Relaxed surfaces of GdCrO3 (Pnma)

Miller indices refer to the conventional cell with roughly a = 5.5 Å, b = 7.6 Å, c = 5.3 Å. A slab's termination, or an adsorbate's site, needn't be the most stable one. Unless it was free, the lattice is the bulk crystal's, which may come from another functional.

A (100) slab (8 Cr, 8 Gd and 24 O atoms), relaxed in r2SCAN:
40
Lattice="5.3039 0 0 0 7.6001 0 0 0 25.915" pbc="T T F"
O 1.764 3.939 7.913
O 1.768 7.458 7.913
Gd 2.527 1.896 8.603
O 4.863 5.7 8.599
O 0.33 1.901 8.903
Cr 0.138 3.889 8.878
Cr 0.139 7.511 8.873
Gd 2.636 5.694 9.027
O 3.724 0.362 9.926
O 3.72 3.441 9.931
O 0.996 4.166 10.526
O 0.994 7.238 10.524
Gd 5.14 1.901 11.218
O 3.135 5.702 11.388
O 2.123 1.902 11.643
Cr 2.638 3.819 11.559
Cr 2.639 7.583 11.55
Gd 0.029 5.7 11.965
O 4.215 0.372 12.696
O 4.217 3.431 12.7
O 1.563 4.172 13.219
O 1.565 7.231 13.215
Gd 2.681 1.9 13.95
O 4.775 5.702 14.272
Cr 5.29 0.019 14.356
Cr 5.291 3.783 14.365
O 0.483 1.902 14.527
Gd 2.488 5.701 14.697
O 3.648 0.366 15.389
O 3.646 3.438 15.391
O 1.072 4.162 15.989
O 1.068 7.241 15.984
Gd 5.288 1.894 16.888
Cr 2.79 0.089 17.037
Cr 2.791 3.711 17.042
O 2.982 5.701 17.012
O 2.211 1.9 17.316
Gd 5.179 5.696 17.312
O 4.416 0.139 18.002
O 4.42 3.658 18.002

A (100) slab with H added as an adsorbate (8 Cr, 8 Gd, 1 H and 24 O atoms, net moment 1 μB), relaxed in r2SCAN with the first 28 atoms held:
41
Lattice="5.3039 0 0 0 7.6001 0 0 0 25.915" pbc="T T F"
O 1.764 3.939 6.663
O 1.768 7.458 6.663
O 4.863 5.7 7.349
Gd 2.527 1.896 7.353
Cr 0.138 3.889 7.628
Cr 0.139 7.511 7.623
O 0.33 1.901 7.653
Gd 2.636 5.694 7.777
O 3.724 0.362 8.676
O 3.72 3.441 8.681
O 0.996 4.166 9.276
O 0.994 7.238 9.274
Gd 5.14 1.901 9.968
O 3.135 5.702 10.138
Cr 2.638 3.819 10.309
Cr 2.639 7.583 10.3
O 2.123 1.902 10.393
Gd 0.029 5.7 10.715
O 4.215 0.372 11.446
O 4.217 3.431 11.45
O 1.563 4.172 11.969
O 1.565 7.231 11.965
Gd 2.681 1.9 12.7
O 4.775 5.702 13.022
Cr 5.29 0.019 13.106
Cr 5.291 3.783 13.115
O 0.483 1.902 13.277
Gd 2.488 5.701 13.447
O 3.702 0.415 14.171
O 3.636 3.446 14.152
O 1.036 4.138 14.754
O 0.988 7.221 14.772
Gd 5.222 1.895 15.555
O 2.979 5.661 15.748
Cr 2.743 3.681 15.804
Cr 2.553 0.018 15.924
Gd 5.157 5.614 16.037
O 2.101 1.922 16.118
O 4.389 3.607 16.768
O 4.331 0.153 16.985
H 4.191 0.441 17.891

A (100) slab with H added as an adsorbate (8 Cr, 8 Gd, 1 H and 24 O atoms, net moment 1 μB), relaxed in r2SCAN with the first 28 atoms held:
41
Lattice="5.3039 0 0 0 7.6001 0 0 0 25.915" pbc="T T F"
O 1.764 3.939 6.663
O 1.768 7.458 6.663
O 4.863 5.7 7.349
Gd 2.527 1.896 7.353
Cr 0.138 3.889 7.628
Cr 0.139 7.511 7.623
O 0.33 1.901 7.653
Gd 2.636 5.694 7.777
O 3.724 0.362 8.676
O 3.72 3.441 8.681
O 0.996 4.166 9.276
O 0.994 7.238 9.274
Gd 5.14 1.901 9.968
O 3.135 5.702 10.138
Cr 2.638 3.819 10.309
Cr 2.639 7.583 10.3
O 2.123 1.902 10.393
Gd 0.029 5.7 10.715
O 4.215 0.372 11.446
O 4.217 3.431 11.45
O 1.563 4.172 11.969
O 1.565 7.231 11.965
Gd 2.681 1.9 12.7
O 4.775 5.702 13.022
Cr 5.29 0.019 13.106
Cr 5.291 3.783 13.115
O 0.483 1.902 13.277
Gd 2.488 5.701 13.447
O 3.644 0.384 14.14
O 3.662 3.402 14.166
O 1.06 4.184 14.755
O 1.045 7.237 14.762
Gd 5.199 1.919 15.59
O 3.03 5.725 15.699
Cr 2.767 0.087 15.769
Cr 2.633 3.74 15.935
O 2.162 1.945 16.021
Gd 5.216 5.687 16.149
O 4.385 0.169 16.741
O 4.195 3.67 16.757
H 1.62 4.21 17.175

A (100) slab (8 Cr, 8 Gd and 24 O atoms), relaxed in HSE06+D4 with the first 28 atoms held:
40
Lattice="5.3039 0 0 0 7.6001 0 0 0 25.915" pbc="T T F"
O 1.764 3.939 6.663
O 1.768 7.458 6.663
O 4.863 5.7 7.349
Gd 2.527 1.896 7.353
Cr 0.138 3.889 7.628
Cr 0.139 7.511 7.623
O 0.33 1.901 7.653
Gd 2.636 5.694 7.777
O 3.724 0.362 8.676
O 3.72 3.441 8.681
O 0.996 4.166 9.276
O 0.994 7.238 9.274
Gd 5.14 1.901 9.968
O 3.135 5.702 10.138
Cr 2.638 3.819 10.309
Cr 2.639 7.583 10.3
O 2.123 1.902 10.393
Gd 0.029 5.7 10.715
O 4.215 0.372 11.446
O 4.217 3.431 11.45
O 1.563 4.172 11.969
O 1.565 7.231 11.965
Gd 2.681 1.9 12.7
O 4.775 5.702 13.022
Cr 5.29 0.019 13.106
Cr 5.291 3.783 13.115
O 0.483 1.902 13.277
Gd 2.488 5.701 13.447
O 3.655 0.37 14.136
O 3.653 3.434 14.137
O 1.075 4.167 14.731
O 1.073 7.235 14.726
Gd 5.288 1.895 15.618
O 2.992 5.701 15.747
Cr 2.806 0.093 15.788
Cr 2.806 3.707 15.791
Gd 5.17 5.696 16.034
O 2.209 1.9 16.054
O 4.427 0.138 16.735
O 4.43 3.658 16.734
